Relaxed surfaces of Sc3Hf5N8 (R-3m)

Miller indices refer to the conventional cell with roughly a = 6.4 Å, c = 15.7 Å. A slab's termination, or an adsorbate's site, needn't be the most stable one. Unless it was free, the lattice is the bulk crystal's, which may come from another functional.

A (01-12) slab with O added as an adsorbate (Hf10N16OSc6), relaxed in RPBE with the first 16 atoms held:
33
Lattice="6.4475 0 0 0 6.4507 0 0 0 21.8634" pbc="T T F"
N 3.224 0.047 6.248
N 0 3.182 6.231
N 0 0.044 6.26
N 3.224 3.195 6.26
Hf 1.606 1.624 6.385
Hf 4.841 1.624 6.385
Sc 1.609 4.841 6.355
Sc 4.838 4.841 6.355
Hf 0 0.006 8.545
Hf 3.224 0.006 8.545
N 1.618 1.613 8.536
N 4.83 1.613 8.536
Sc 0 3.232 8.545
Hf 3.224 3.232 8.545
N 1.618 4.851 8.553
N 4.83 4.851 8.553
N 3.224 0.001 10.836
Sc 1.568 1.609 10.824
Sc 4.879 1.609 10.824
Hf 1.583 4.855 10.803
Hf 4.865 4.855 10.803
N 0 -0.001 10.943
N 3.224 3.225 10.86
N 0 3.252 10.942
N 1.76 4.821 12.932
N 4.688 4.821 12.932
Sc 3.224 0.004 13.004
Hf 3.224 3.211 12.961
N 1.577 1.65 13.203
N 4.87 1.65 13.203
Hf 0 3.358 13.309
Hf 0 6.384 13.303
O 0 4.907 14.708
